Relaxed structures from a DFT study of interstitial H in amorphous In-Zn oxide (In:Zn = 2:1)

They can include metastable forms and reference structures, such as a clean host or a free molecule. Learned potentials proposed many of the starting structures, and made any amorphous part.

A periodic cell (HIn48O96Zn24, charge +1), relaxed in HSE06:
169
Lattice="13.0018 0 0 0 13.0018 0 0 0 13.0018" pbc="T T T"
O 6.788 12.934 0.017
O 6.755 5.3 0.071
O 4.314 11.348 0.068
O 3.95 3.98 0.155
In 8.766 4.814 0.233
O 4.618 7.497 0.302
Zn 2.61 2.757 0.795
Zn 12.669 3.877 0.783
O 7.66 2.921 0.934
O 2.247 6.23 1.042
O 4.293 1.555 1.233
In 5.679 3.524 1.199
Zn 0.33 6.7 1.249
Zn 6.014 6.559 1.308
O 9.696 12.06 1.253
In 2.913 8.286 1.422
In 10.747 0.964 1.641
Zn 10.02 10.144 1.603
O 12.063 10.391 1.632
O 0.13 0.537 1.713
H 4.038 0.836 1.847
In 7.727 12.455 1.866
O 11.518 2.837 2.014
O 4.691 9.602 1.971
O 9.425 4.999 2.189
O 12.793 5.199 2.21
Zn 4.469 11.494 2.192
O 5.021 5.151 2.515
O 7.076 7.546 2.535
O 0.994 8.131 2.522
O 8.804 1.177 2.634
O 10.287 8.52 2.631
O 2.369 3.28 2.708
Zn 12.567 11.984 2.694
In 2.93 5.322 2.77
O 3.139 12.727 2.869
In 8.384 3.249 3.034
O 5.998 12.444 3.02
O 3.566 7.414 3.228
In 12.239 9.003 3.189
Zn 12.882 1.734 3.332
O 6.309 2.982 3.287
In 11.23 4.495 3.354
In 8.956 6.956 3.38
O 11.33 0.318 3.621
In 5.429 8.346 3.551
O 8.486 11.306 3.655
In 2.962 1.682 3.799
O 0.276 10.791 4.014
Zn 5.96 1.254 4.057
O 7.895 5.099 4.333
In 9.387 0.06 4.371
In 5.89 4.819 4.406
In 2.148 11.737 4.408
In 1.926 7.951 4.489
O 2.914 9.826 4.528
O 1.257 0.817 4.58
O 9.844 3.197 4.571
O 12.606 3.291 4.657
O 10.535 6 4.691
O 2.332 5.725 4.785
O 8.735 8.256 5.01
In 6.566 11.524 4.977
O 4.433 1.723 5.14
O 12.821 8.295 5.086
O 7.376 0.575 5.192
O 5.612 6.89 5.165
O 5.871 9.492 5.249
Zn 9.283 10.06 5.183
In 0.962 4.495 5.659
O 4.545 11.897 5.722
O 10.953 10.896 5.898
In 11.249 2.393 6.007
In 9.16 4.733 5.986
Zn 11.442 7.131 5.987
In 12.929 10.272 6.075
O 9.893 0.853 6.212
In 7.173 7.885 6.245
O 5.1 4.503 6.281
In 4.018 9.944 6.285
O 8.054 11.064 6.343
O 1.455 11.712 6.447
In 4.041 6.297 6.484
O 2.813 8.005 6.489
O 1.765 2.915 6.617
Zn 4.442 0.571 6.699
In 1.296 0.806 6.696
O 0.026 5.955 6.806
In 7.918 1.089 7.136
O 7.969 6.057 7.13
O 10.777 4.017 7.184
O 12.318 1.012 7.338
O 8.014 3.197 7.441
In 10.81 12.332 7.381
O 10.614 7.522 7.667
O 0.249 9.154 7.766
O 6.02 0.457 7.908
In 6.399 4.726 7.934
In 1.25 7.353 7.852
O 2.942 0.997 8.018
O 2.677 5.497 7.993
O 7.711 8.719 8.085
Zn 8.032 10.797 8.195
In 2.808 3.346 8.332
O 5.246 6.883 8.285
O 4.646 10.148 8.252
O 8.977 12.619 8.355
In 12.005 5.123 8.499
O 4.915 3.453 8.862
In 8.889 6.956 8.916
O 11.508 11.104 8.908
In 11.6 8.817 9.021
Zn 5.445 11.814 8.98
Zn 12.491 1.932 9.148
O 0.342 3.672 9.218
In 6.107 8.769 9.435
In 9.03 3.593 9.476
O 2.419 8.05 9.499
In 5.785 1.738 9.575
O 7.545 5.063 9.648
In 3.673 6.381 9.647
O 12.753 6.819 9.62
Zn 3.278 9.787 9.628
O 10.643 2.136 9.749
O 10.266 5.322 9.657
O 6.947 10.859 9.818
Zn 9.434 0.622 9.882
O 7.806 1.867 9.948
In 2.588 0.607 10.086
In 0.156 11.442 10.054
O 0.449 0.569 10.2
O 2.267 11.34 10.156
O 4.677 0.066 10.32
O 10.147 8.067 10.331
O 2.728 2.777 10.363
O 7.413 7.624 10.653
O 12.908 9.408 10.671
O 4.665 9.138 10.879
O 4.803 5.478 11.031
Zn 1.053 4.019 11.071
In 1.109 7.651 11.135
Zn 4.31 3.588 11.219
O 2.098 5.789 11.165
Zn 6.671 5.892 11.191
In 11.18 6.31 11.36
O 8.882 12.869 11.513
Zn 11.029 2.748 11.635
Zn 7.472 11.518 11.597
O 5.676 2.198 11.733
O 9.18 3.371 11.787
In 8.85 8.529 11.938
O 12.037 4.426 11.954
O 2.545 0.315 12.246
In 7.783 1.747 12.152
O 0.222 11.617 12.238
In 2.367 11.167 12.298
Zn 10.338 12.031 12.399
In 4.759 0.365 12.48
O 10.313 10.022 12.524
In 0.417 0.737 12.636
O 11.273 0.964 12.557
Zn 3.555 5.867 12.608
O 9.534 6.642 12.612
O 12.569 7.465 12.63
In 12.418 9.639 12.726
O 7.392 9.886 12.708
O 0.991 2.792 12.78
O 1.88 9.19 12.787
In 5.369 9.42 12.825

A periodic cell (HIn48O96Zn24, charge -1), relaxed in r2SCAN:
169
Lattice="13.0018 0 0 0 13.0018 0 0 0 13.0018" pbc="T T T"
O 3.885 4.056 0.145
O 6.763 5.3 0.095
O 6.841 12.948 0.058
In 8.797 4.788 0.25
O 4.556 7.397 0.366
H 4.457 11.93 0.595
Zn 12.589 3.908 0.718
Zn 2.628 2.759 0.769
O 7.722 2.924 0.955
O 2.172 6.244 1.039
In 5.656 3.469 1.156
Zn 0.269 6.719 1.267
O 9.763 12.271 1.265
O 4.317 1.741 1.429
Zn 5.982 6.497 1.376
In 2.856 8.309 1.437
O 11.006 3.138 1.637
O 12.046 10.601 1.74
O 0.062 0.774 1.809
In 10.79 1.11 1.792
O 4.644 9.623 1.849
Zn 9.985 10.355 1.849
In 7.762 12.495 1.913
O 12.842 5.149 2.199
O 9.332 5.191 2.226
Zn 4.558 11.519 2.182
O 4.95 5.089 2.516
O 0.929 8.141 2.549
O 6.999 7.577 2.562
O 2.216 3.155 2.735
In 2.85 5.255 2.731
O 10.293 8.583 2.674
O 8.747 1.171 2.813
O 2.998 12.417 2.765
Zn 12.608 12.201 2.905
In 8.409 3.294 3.019
Zn 0.526 2.034 3.247
O 3.517 7.405 3.216
In 12.236 9.126 3.229
O 6.06 12.356 3.15
In 3.333 1.409 3.348
O 6.35 3.001 3.296
In 11.186 4.563 3.282
In 8.924 7.003 3.382
O 8.748 11.18 3.498
In 5.337 8.406 3.557
O 11.336 0.501 3.835
Zn 6.123 1.309 4.11
O 0.292 10.875 4.094
In 5.874 4.803 4.399
O 7.892 5.101 4.411
O 1.538 0.856 4.537
O 9.896 3.242 4.505
O 12.663 3.311 4.468
In 1.893 7.925 4.519
In 2.244 11.712 4.529
In 9.387 12.945 4.467
O 2.942 9.758 4.601
O 10.567 6.035 4.699
O 2.324 5.707 4.778
O 4.468 1.628 5.033
O 8.671 8.236 5.038
O 5.548 6.865 5.115
O 12.811 8.348 5.118
In 6.402 11.529 5.13
Zn 9.271 10.01 5.162
O 7.371 0.496 5.287
O 5.796 9.472 5.343
In 0.897 4.511 5.631
In 11.331 2.257 5.753
O 4.386 11.878 5.82
O 10.91 10.933 5.888
In 9.234 4.705 6.007
Zn 11.457 7.166 5.991
In 12.915 10.321 6.129
O 9.854 0.891 6.271
O 5.088 4.444 6.279
In 7.1 7.797 6.264
O 8.057 11.079 6.278
In 4.002 6.232 6.471
O 2.795 7.972 6.543
In 3.933 9.882 6.453
O 1.451 11.742 6.535
In 1.385 0.876 6.637
Zn 4.428 0.649 6.701
O 1.683 2.996 6.695
O 0.052 6.011 6.804
O 10.959 3.934 7.03
In 7.909 1.104 7.223
O 8.021 6.037 7.159
O 12.366 1.011 7.274
O 8.051 3.216 7.45
In 10.838 12.385 7.396
O 10.634 7.551 7.666
O 0.25 9.182 7.8
O 5.983 0.449 7.94
In 6.386 4.742 7.944
In 1.265 7.369 7.948
O 2.971 1.082 8.042
O 7.815 8.764 8.017
O 2.721 5.582 8.107
O 5.362 6.87 8.122
Zn 8.046 10.812 8.161
In 2.736 3.427 8.425
In 12.03 5.091 8.45
O 4.666 10.157 8.391
O 8.968 12.576 8.374
O 4.892 3.459 8.862
In 8.933 6.958 8.919
O 11.48 11.134 8.919
In 11.605 8.857 9.041
Zn 12.505 1.953 9.087
Zn 5.417 11.847 9.123
O 0.397 3.682 9.226
In 6.235 8.751 9.355
In 9.016 3.57 9.498
In 5.756 1.773 9.627
O 10.275 5.299 9.586
O 12.747 6.819 9.631
O 2.373 8.193 9.566
O 10.654 2.111 9.726
O 7.514 5.007 9.687
In 3.811 6.612 9.705
O 6.957 10.835 9.828
Zn 9.475 0.581 9.895
O 7.801 1.809 9.937
Zn 3.466 9.818 9.979
In 2.59 0.602 10.111
O 2.211 11.415 10.095
In 0.141 11.477 10.063
O 0.424 0.634 10.232
O 4.691 0.152 10.432
O 2.716 2.774 10.446
O 10.193 8.084 10.359
O 7.543 7.579 10.608
O 4.773 8.309 10.691
O 12.841 9.457 10.74
O 4.83 5.434 10.999
Zn 1.065 4.074 11.099
Zn 4.301 3.609 11.236
O 2.083 5.842 11.167
Zn 6.677 5.906 11.211
In 1.081 7.708 11.181
In 11.202 6.318 11.319
O 8.897 12.813 11.502
Zn 11.042 2.728 11.641
Zn 7.455 11.492 11.637
O 9.189 3.365 11.748
O 4.234 10.646 11.727
O 5.708 2.262 11.86
O 12.058 4.433 11.863
In 8.907 8.534 11.99
In 7.833 1.716 12.172
O 2.537 0.329 12.346
In 2.347 11.199 12.307
O 0.19 11.674 12.278
Zn 10.396 12.098 12.451
In 0.397 0.785 12.647
O 11.281 0.997 12.58
Zn 3.505 5.885 12.579
O 9.566 6.609 12.598
In 5.35 9.175 12.636
In 4.746 0.48 12.701
O 12.515 7.493 12.669
O 7.336 9.812 12.654
O 10.274 10.074 12.664
O 0.971 2.838 12.812
In 12.383 9.703 12.838
O 1.748 9.235 12.87

A periodic cell (HIn48O96Zn24, charge -1), relaxed in HSE06:
169
Lattice="13.0018 0 0 0 13.0018 0 0 0 13.0018" pbc="T T T"
O 6.764 5.32 0.079
O 6.83 12.954 0.07
O 3.895 4.049 0.163
In 8.777 4.807 0.245
O 4.553 7.407 0.367
H 4.433 11.928 0.583
Zn 12.572 3.904 0.717
Zn 2.61 2.781 0.795
O 7.681 2.938 0.953
O 2.191 6.237 1.077
In 5.639 3.464 1.193
Zn 0.288 6.725 1.273
O 9.752 12.269 1.262
O 4.312 1.741 1.45
Zn 5.981 6.496 1.367
In 2.865 8.307 1.447
O 11.016 3.117 1.669
O 12.054 10.57 1.718
O 0.084 0.768 1.799
In 10.802 1.099 1.772
Zn 9.997 10.35 1.848
O 4.642 9.621 1.854
In 7.767 12.515 1.912
O 9.328 5.18 2.218
O 12.802 5.16 2.184
Zn 4.556 11.519 2.196
O 4.952 5.09 2.538
O 7.008 7.56 2.565
O 0.949 8.142 2.558
O 10.314 8.58 2.688
O 8.75 1.188 2.789
O 2.215 3.16 2.755
In 2.864 5.258 2.757
O 3.011 12.417 2.817
Zn 12.601 12.178 2.868
In 8.422 3.3 3.006
O 6.08 12.349 3.145
O 3.531 7.429 3.236
In 12.257 9.119 3.22
Zn 0.498 2.017 3.273
O 6.378 3.026 3.319
In 11.184 4.559 3.288
In 3.316 1.411 3.364
In 8.94 7.007 3.381
In 5.361 8.399 3.544
O 8.77 11.203 3.495
O 11.332 0.47 3.774
Zn 6.129 1.326 4.117
O 0.274 10.869 4.087
In 5.904 4.832 4.404
O 7.908 5.134 4.411
In 9.398 12.973 4.434
O 9.886 3.254 4.513
O 12.652 3.316 4.507
In 1.904 7.924 4.53
In 2.205 11.72 4.547
O 1.537 0.87 4.557
O 10.572 6.032 4.695
O 2.881 9.776 4.667
O 2.305 5.708 4.767
O 4.468 1.613 5.023
O 8.678 8.245 5.023
O 5.565 6.88 5.133
O 12.825 8.342 5.106
In 6.401 11.541 5.123
Zn 9.265 10.033 5.153
O 7.389 0.5 5.272
O 5.796 9.481 5.302
In 0.912 4.509 5.644
In 11.305 2.312 5.807
O 4.409 11.866 5.845
O 10.921 10.919 5.917
In 9.23 4.731 6.001
Zn 11.481 7.157 5.991
In 12.913 10.305 6.124
O 9.874 0.883 6.239
In 7.128 7.795 6.246
O 5.115 4.464 6.269
O 8.033 11.077 6.27
In 3.966 9.869 6.438
In 4.034 6.238 6.498
O 2.818 7.948 6.546
O 1.387 11.776 6.524
In 1.362 0.894 6.646
Zn 4.43 0.644 6.704
O 1.685 3.007 6.718
O 0.065 5.995 6.823
O 10.931 3.976 7.046
In 7.921 1.103 7.195
O 8.026 6.037 7.17
O 12.351 1.044 7.281
In 10.854 12.391 7.383
O 8.059 3.198 7.458
O 10.647 7.557 7.666
O 0.255 9.15 7.777
O 6.004 0.455 7.935
In 6.394 4.724 7.945
In 1.284 7.357 7.946
O 2.955 1.07 8.033
O 7.802 8.758 7.997
O 2.738 5.573 8.115
O 5.36 6.842 8.146
Zn 8.045 10.823 8.149
O 8.989 12.597 8.35
In 2.762 3.423 8.423
O 4.668 10.138 8.379
In 12.022 5.104 8.467
O 4.902 3.427 8.834
In 8.955 6.974 8.903
O 11.515 11.139 8.897
In 11.629 8.851 9.037
Zn 12.491 1.956 9.111
Zn 5.415 11.841 9.109
O 0.363 3.692 9.24
In 6.247 8.746 9.346
In 9.008 3.573 9.512
In 5.756 1.758 9.622
O 10.262 5.31 9.593
O 12.747 6.819 9.637
O 2.375 8.171 9.572
O 10.632 2.119 9.738
O 7.492 4.964 9.686
In 3.815 6.608 9.711
O 6.96 10.832 9.808
Zn 9.434 0.593 9.895
O 7.784 1.823 9.971
Zn 3.467 9.805 9.962
In 2.591 0.599 10.105
O 2.206 11.413 10.087
In 0.146 11.483 10.064
O 0.433 0.629 10.231
O 10.21 8.092 10.35
O 4.682 0.147 10.416
O 2.717 2.771 10.425
O 7.569 7.563 10.565
O 4.797 8.297 10.678
O 12.853 9.46 10.732
O 4.811 5.423 10.997
Zn 1.05 4.082 11.097
O 2.073 5.852 11.192
Zn 6.665 5.902 11.186
In 1.077 7.707 11.18
Zn 4.292 3.598 11.252
In 11.2 6.323 11.323
O 8.877 12.82 11.507
Zn 7.445 11.487 11.633
Zn 11.019 2.729 11.651
O 4.219 10.621 11.717
O 9.171 3.366 11.775
O 5.68 2.236 11.851
O 12.037 4.439 11.871
In 8.909 8.528 11.962
In 7.8 1.73 12.18
O 2.536 0.311 12.333
In 2.343 11.186 12.282
O 0.198 11.668 12.268
Zn 10.372 12.096 12.45
In 0.407 0.779 12.649
O 11.295 0.992 12.584
Zn 3.502 5.878 12.592
O 9.563 6.616 12.587
In 5.335 9.169 12.621
O 7.322 9.779 12.608
O 10.271 10.065 12.65
In 4.73 0.486 12.713
O 12.522 7.499 12.665
O 0.964 2.832 12.809
In 12.377 9.7 12.816
O 1.763 9.23 12.874

A periodic cell (HIn48O96Zn24, charge -1), relaxed in r2SCAN:
169
Lattice="13.0018 0 0 0 13.0018 0 0 0 13.0018" pbc="T T T"
O 4.354 11.319 0.02
H 9.166 1.085 0.052
O 3.883 4.045 0.124
O 6.74 5.41 0.068
In 8.761 4.917 0.3
O 4.551 7.466 0.328
Zn 2.64 2.702 0.697
Zn 12.597 3.911 0.705
O 7.632 3.144 1.033
O 2.176 6.224 1.036
In 5.582 3.49 1.226
Zn 0.266 6.692 1.268
O 9.771 12.098 1.34
O 4.333 1.66 1.366
Zn 5.942 6.539 1.363
In 2.862 8.275 1.458
O 11.021 3.14 1.614
In 10.701 1.113 1.689
Zn 10.032 10.194 1.743
O 12.118 10.551 1.725
O 0.05 0.759 1.788
In 7.737 12.455 1.804
O 4.676 9.551 1.97
Zn 4.504 11.451 2.114
O 12.87 5.128 2.223
O 9.355 5.228 2.269
O 4.913 5.1 2.546
O 0.921 8.124 2.541
O 6.998 7.523 2.598
O 2.931 12.373 2.615
O 8.683 1.173 2.717
O 2.216 3.1 2.672
In 2.798 5.207 2.737
O 10.294 8.602 2.791
Zn 12.534 12.187 2.855
In 8.356 3.303 3.049
O 5.978 12.418 2.988
Zn 0.498 2.007 3.212
O 3.498 7.35 3.239
In 3.307 1.346 3.281
O 6.286 2.982 3.335
In 11.18 4.54 3.277
In 12.256 9.138 3.268
In 8.919 6.995 3.431
In 5.337 8.32 3.599
O 8.439 11.232 3.628
O 11.267 0.486 3.732
Zn 6.049 1.243 4.043
O 0.228 10.904 4.119
In 5.829 4.76 4.443
O 7.854 5.044 4.439
In 2.196 11.69 4.427
In 9.331 12.987 4.381
O 1.522 0.804 4.499
O 9.879 3.22 4.494
O 12.657 3.274 4.46
In 1.875 7.885 4.518
O 2.893 9.742 4.534
O 10.55 6.005 4.726
O 2.297 5.661 4.785
O 4.402 1.639 4.982
In 6.518 11.463 4.958
O 8.662 8.241 5.067
O 12.821 8.338 5.148
O 7.327 0.498 5.243
O 5.553 6.827 5.181
Zn 9.272 10.016 5.222
O 5.799 9.448 5.32
In 0.879 4.467 5.646
In 11.319 2.235 5.742
O 4.464 11.88 5.672
O 10.911 10.912 5.885
In 9.22 4.687 6.021
Zn 11.42 7.173 5.993
O 9.839 0.869 6.202
In 12.917 10.328 6.171
O 5.054 4.43 6.348
In 7.092 7.841 6.295
In 3.923 9.933 6.338
O 8.019 11.036 6.343
In 3.987 6.237 6.496
O 2.779 7.961 6.519
O 1.531 11.693 6.503
Zn 4.447 0.608 6.617
In 1.383 0.823 6.614
O 1.68 2.938 6.674
O 12.998 5.966 6.793
O 10.929 3.889 7.035
O 12.356 0.979 7.248
In 7.9 1.084 7.164
O 7.983 6.032 7.157
In 10.78 12.375 7.381
O 8.023 3.183 7.515
O 10.579 7.638 7.632
O 0.289 9.165 7.82
O 5.963 0.492 7.921
In 1.218 7.326 7.888
O 2.988 1.036 8.019
In 6.391 4.72 7.971
O 2.664 5.502 8.055
O 7.71 8.742 8.086
O 5.26 6.91 8.249
Zn 7.999 10.847 8.215
O 4.571 10.184 8.288
In 2.778 3.345 8.375
O 8.937 12.643 8.35
In 12.018 5.032 8.459
O 11.608 11.114 8.8
In 8.889 6.994 8.907
O 4.92 3.45 8.957
In 11.592 8.867 9.025
Zn 5.362 11.863 8.99
Zn 12.45 1.898 9.089
O 0.367 3.618 9.211
In 6.104 8.791 9.435
In 9.012 3.566 9.546
O 10.253 5.319 9.541
O 2.379 8.093 9.518
O 12.733 6.799 9.606
In 5.822 1.729 9.664
O 7.515 5.043 9.694
In 3.693 6.472 9.674
Zn 3.252 9.811 9.702
O 10.62 2.078 9.787
O 6.834 10.86 9.787
Zn 9.459 0.512 10.011
In 2.606 0.626 10.115
O 7.848 1.761 10.101
In 0.148 11.467 10.102
O 0.464 0.584 10.178
O 2.279 11.368 10.24
O 10.158 8.081 10.331
O 4.678 0.101 10.407
O 2.723 2.79 10.422
O 7.443 7.652 10.646
O 12.862 9.438 10.726
O 4.617 8.991 10.876
O 4.814 5.526 11.033
Zn 1.038 4.032 11.069
O 9.252 12.004 11.063
Zn 4.335 3.637 11.204
O 2.081 5.805 11.15
Zn 6.685 5.938 11.213
In 1.073 7.665 11.153
In 11.171 6.304 11.301
Zn 7.497 11.457 11.558
Zn 10.972 2.729 11.71
O 5.705 2.269 11.844
O 9.192 3.566 11.758
O 12.059 4.436 11.848
In 8.886 8.563 11.976
O 2.554 0.386 12.331
In 7.817 1.899 12.295
O 0.232 11.65 12.299
In 2.361 11.218 12.405
O 11.339 0.95 12.538
Zn 10.392 12.022 12.504
In 4.774 0.42 12.639
Zn 3.507 5.898 12.598
O 9.588 6.678 12.614
In 0.416 0.779 12.661
O 12.553 7.454 12.65
O 7.365 9.856 12.735
O 0.967 2.839 12.783
O 1.832 9.215 12.834
In 5.358 9.36 12.82
In 12.443 9.651 12.841
O 10.34 9.892 12.761
O 6.833 12.858 12.914

A periodic cell (HIn48O96Zn24, charge -1), relaxed in HSE06:
169
Lattice="13.0018 0 0 0 13.0018 0 0 0 13.0018" pbc="T T T"
H 9.136 1.076 0.024
O 6.769 5.469 0.037
O 4.332 11.318 0.03
O 3.894 4.031 0.15
In 8.747 4.947 0.296
O 4.546 7.475 0.33
Zn 2.619 2.712 0.718
Zn 12.59 3.908 0.705
O 7.582 3.175 1.037
O 2.192 6.216 1.067
In 5.547 3.455 1.29
Zn 5.944 6.535 1.349
Zn 0.283 6.7 1.274
O 9.737 12.086 1.329
O 4.317 1.641 1.384
In 2.871 8.269 1.464
O 11.043 3.115 1.647
In 10.693 1.105 1.673
Zn 10.045 10.176 1.706
O 12.124 10.52 1.696
O 0.088 0.749 1.781
In 7.729 12.481 1.806
O 4.68 9.549 1.971
Zn 4.5 11.45 2.133
O 12.832 5.138 2.208
O 9.353 5.219 2.262
O 0.943 8.127 2.549
O 4.909 5.095 2.568
O 7.005 7.501 2.605
O 8.678 1.197 2.694
O 2.212 3.101 2.686
O 2.939 12.368 2.676
In 2.803 5.206 2.756
O 10.315 8.597 2.779
Zn 12.526 12.163 2.807
In 8.355 3.32 3.043
O 5.99 12.418 2.991
Zn 0.459 1.989 3.24
In 3.275 1.342 3.3
In 11.178 4.532 3.279
O 3.516 7.373 3.253
In 12.272 9.127 3.252
O 6.299 2.998 3.368
In 8.939 7.004 3.416
In 5.359 8.315 3.586
O 8.443 11.267 3.647
O 11.249 0.445 3.655
Zn 6.042 1.248 4.059
O 0.203 10.894 4.105
In 9.334 0.023 4.354
In 5.847 4.795 4.448
O 7.862 5.063 4.432
In 2.144 11.693 4.445
O 1.508 0.815 4.52
O 9.869 3.233 4.501
O 12.642 3.276 4.505
In 1.89 7.881 4.525
O 2.849 9.762 4.594
O 10.554 6.005 4.715
O 2.26 5.665 4.753
O 4.388 1.622 4.977
O 8.684 8.25 5.047
In 6.536 11.478 4.957
O 12.832 8.332 5.13
O 7.345 0.513 5.239
O 5.573 6.848 5.201
Zn 9.268 10.046 5.216
O 5.817 9.455 5.279
In 0.897 4.466 5.658
O 4.511 11.87 5.702
In 11.289 2.298 5.809
O 10.923 10.899 5.916
In 9.22 4.727 6.004
Zn 11.445 7.164 5.989
O 9.864 0.863 6.175
In 12.913 10.308 6.161
O 5.079 4.462 6.345
In 7.13 7.852 6.273
In 3.97 9.927 6.319
O 8.007 11.035 6.348
O 2.792 7.936 6.518
O 1.462 11.728 6.493
Zn 4.455 0.598 6.624
In 1.36 0.843 6.626
In 4.044 6.271 6.553
O 1.687 2.949 6.699
O 0.013 5.952 6.812
O 10.892 3.942 7.054
In 7.915 1.077 7.151
O 7.985 6.031 7.16
O 12.341 1.016 7.261
In 10.803 12.38 7.372
O 8.034 3.159 7.522
O 10.598 7.622 7.637
O 0.285 9.134 7.795
O 5.985 0.489 7.926
In 1.234 7.317 7.884
O 2.976 1.024 8.01
In 6.425 4.666 7.955
O 2.693 5.487 8.06
O 7.704 8.734 8.066
Zn 8.01 10.856 8.216
O 5.244 6.926 8.294
O 4.568 10.17 8.272
O 8.967 12.661 8.329
In 2.84 3.333 8.355
In 12.002 5.058 8.475
O 11.635 11.117 8.79
O 4.946 3.407 8.921
In 8.904 7.008 8.893
In 11.61 8.861 9.02
Zn 5.358 11.852 8.982
Zn 12.441 1.907 9.119
O 0.314 3.638 9.232
In 6.111 8.784 9.424
O 2.377 8.071 9.521
In 9.011 3.57 9.567
O 10.239 5.333 9.558
O 12.735 6.801 9.614
In 5.829 1.706 9.668
O 7.496 4.998 9.683
In 3.681 6.454 9.69
Zn 3.258 9.792 9.686
O 10.603 2.089 9.808
O 6.833 10.852 9.77
Zn 9.427 0.521 10.011
In 2.603 0.629 10.111
O 7.838 1.774 10.129
In 0.16 11.467 10.095
O 0.472 0.577 10.173
O 2.279 11.355 10.229
O 10.173 8.089 10.319
O 4.665 0.096 10.395
O 2.73 2.793 10.39
O 7.471 7.635 10.593
O 12.876 9.439 10.714
O 4.638 9.005 10.87
O 4.799 5.5 11.032
Zn 1.024 4.039 11.06
O 9.232 12.002 11.052
Zn 4.328 3.616 11.228
O 2.077 5.816 11.172
Zn 6.673 5.937 11.175
In 1.071 7.666 11.151
In 11.173 6.311 11.306
Zn 7.486 11.445 11.559
Zn 10.953 2.736 11.723
O 5.684 2.238 11.838
O 9.175 3.577 11.784
O 12.041 4.447 11.864
In 8.886 8.552 11.948
O 2.551 0.373 12.315
In 7.789 1.928 12.311
O 0.24 11.645 12.284
In 2.359 11.206 12.378
Zn 10.361 12.024 12.497
In 4.76 0.409 12.64
O 11.339 0.948 12.557
Zn 3.51 5.886 12.614
O 9.601 6.692 12.611
O 12.565 7.464 12.647
In 0.417 0.769 12.667
O 7.347 9.812 12.692
O 10.338 9.883 12.733
O 0.96 2.828 12.77
O 1.85 9.213 12.836
In 5.34 9.367 12.817
In 12.436 9.649 12.811
O 6.809 12.845 12.928
